Relaxed crystal structures

RbCu2TaSe4 (Ama2), relaxed in PBE:
{"group": "Ama2", "cell": {"a": 7.896, "b": 19.825, "c": 5.753}, "sites": [["Rb", "4b", 0.25, 0.184, 0], ["Cu", "4a", 0, 0, 0.2556], ["Cu", "4b", 0.25, 0.3968, 0.2419], ["Ta", "4b", 0.25, 0.3949, 0.7422], ["Se", "4b", 0.25, 0.2964, 0.4933], ["Se", "4b", 0.25, 0.4971, 0.4974], ["Se", "8c", 0.0014, 0.1038, 0.4885]]}

SrCu2SiSe4 (Ama2), relaxed in PBE:
{"group": "Ama2", "cell": {"a": 9.898, "b": 10.523, "c": 8.043}, "sites": [["Sr", "4a", 0, 0, 0], ["Cu", "8c", 0.1188, 0.2665, 0.7729], ["Si", "4b", 0.25, 0.1103, 0.4828], ["Se", "4b", 0.25, 0.9705, 0.2558], ["Se", "4b", 0.25, 0.0571, 0.7695], ["Se", "8c", 0.0421, 0.208, 0.4919]]}

LuCuSe2 (P3m1), relaxed in PBE:
{"group": "P3m1", "cell": {"a": 4.049, "c": 6.399}, "sites": [["Lu", "1a", 0, 0, 0], ["Se", "1b", "1/3", "2/3", 0.2323], ["Cu", "1b", "1/3", "2/3", 0.6144], ["Se", "1c", "2/3", "1/3", 0.7318]]}

RbCu2VSe4 (Ama2), relaxed in PBE:
{"group": "Ama2", "cell": {"a": 7.792, "b": 19.423, "c": 5.637}, "sites": [["Rb", "4b", 0.25, 0.1853, 0], ["Cu", "4a", 0, 0, 0.2523], ["Cu", "4b", 0.25, 0.3956, 0.2378], ["V", "4b", 0.25, 0.3959, 0.7387], ["Se", "4b", 0.25, 0.2986, 0.5046], ["Se", "4b", 0.25, 0.4957, 0.4965], ["Se", "8c", -0.0044, 0.106, 0.4756]]}

CsCu2VSe4 (Ama2), relaxed in PBE:
{"group": "Ama2", "cell": {"a": 7.874, "b": 20.13, "c": 5.656}, "sites": [["Cs", "4b", 0.25, 0.1852, 0], ["Cu", "4a", 0, 0, 0.2554], ["Cu", "4b", 0.25, 0.3999, 0.2432], ["V", "4b", 0.25, 0.4, 0.744], ["Se", "4b", 0.25, 0.3063, 0.5095], ["Se", "4b", 0.25, 0.4962, 0.5033], ["Se", "8c", -0.0073, 0.1019, 0.4804]]}

CsBi2CuSe4 (Cmc21), relaxed in PBE:
{"group": "Cmc2_1", "cell": {"a": 4.256, "b": 14.857, "c": 15.641}, "sites": [["Cs", "4a", 0, 0.1085, 0.25], ["Cu", "4a", 0, 0.8462, 0.274], ["Bi", "4a", 0, 0.3776, 0.0678], ["Bi", "4a", 0, 0.3531, 0.4588], ["Se", "4a", 0, 0.413, 0.2447], ["Se", "4a", 0, 0.7454, 0.1108], ["Se", "4a", 0, 0.7408, 0.3951], ["Se", "4a", 0, 1.0081, 0.0175]]}

CsCu3TiSe4 (Ama2), relaxed in PBE:
{"group": "Ama2", "cell": {"a": 7.978, "b": 20.408, "c": 5.767}, "sites": [["Cs", "4b", 0.25, 0.1884, 0], ["Cu", "4a", 0, 0, 0.2652], ["Cu", "4a", 0, 0, 0.7145], ["Cu", "4b", 0.25, 0.402, 0.2459], ["Ti", "4b", 0.25, 0.3993, 0.7448], ["Se", "4b", 0.25, 0.3066, 0.5011], ["Se", "4b", 0.25, 0.5008, 0.5047], ["Se", "8c", -0.0001, 0.1026, 0.4903]]}

CsCu2NbSe4 (Ama2), relaxed in PBE:
{"group": "Ama2", "cell": {"a": 7.956, "b": 20.463, "c": 5.771}, "sites": [["Cs", "4b", 0.25, 0.1842, 0], ["Cu", "4a", 0, 0, 0.2584], ["Cu", "4b", 0.25, 0.4009, 0.2467], ["Nb", "4b", 0.25, 0.3983, 0.7472], ["Se", "4b", 0.25, 0.3036, 0.4945], ["Se", "4b", 0.25, 0.4976, 0.5039], ["Se", "8c", -0.0009, 0.0996, 0.4943]]}

Cs2CuVSe4 (Fddd), relaxed in PBE:
{"group": "Fddd", "origin": 1, "cell": {"a": 5.673, "b": 14.854, "c": 25.694}, "sites": [["V", "8a", 0, 0, 0], ["Cu", "8b", 0, 0, 0.5], ["Cs", "16g", 0, 0, 0.3224], ["Se", "32h", 0.2331, 0.0908, 0.052]]}

BaCu2SiSe4 (Ama2), relaxed in PBE:
{"group": "Ama2", "cell": {"a": 10.84, "b": 11.286, "c": 6.596}, "sites": [["Ba", "4a", 0, 0, 0], ["Cu", "8c", 0.1277, 0.2876, 0.9241], ["Si", "4b", 0.25, 0.1436, 0.4139], ["Se", "4b", 0.25, 0.9532, 0.2806], ["Se", "4b", 0.25, 0.1238, 0.7612], ["Se", "8c", 0.0817, 0.2428, 0.2791]]}

Cu2ZnSiSe4 (Pmn21), relaxed in PBE:
{"group": "Pmn2_1", "cell": {"a": 7.839, "b": 6.836, "c": 6.514}, "sites": [["Cu", "4b", 0.2523, 0.3259, 0], ["Zn", "2a", 0, 0.8494, -0.01], ["Si", "2a", 0, 0.1688, 0.4901], ["Se", "2a", 0, 0.1832, 0.8483], ["Se", "2a", 0, 0.8482, 0.3741], ["Se", "4b", 0.2396, 0.3373, 0.3705]]}

Rb2CuVSe4 (Fddd), relaxed in PBE:
{"group": "Fddd", "origin": 1, "cell": {"a": 5.635, "b": 14.167, "c": 24.85}, "sites": [["V", "8a", 0, 0, 0], ["Cu", "8b", 0, 0, 0.5], ["Rb", "16g", 0, 0, 0.3211], ["Se", "32h", 0.2339, 0.0951, 0.0541]]}
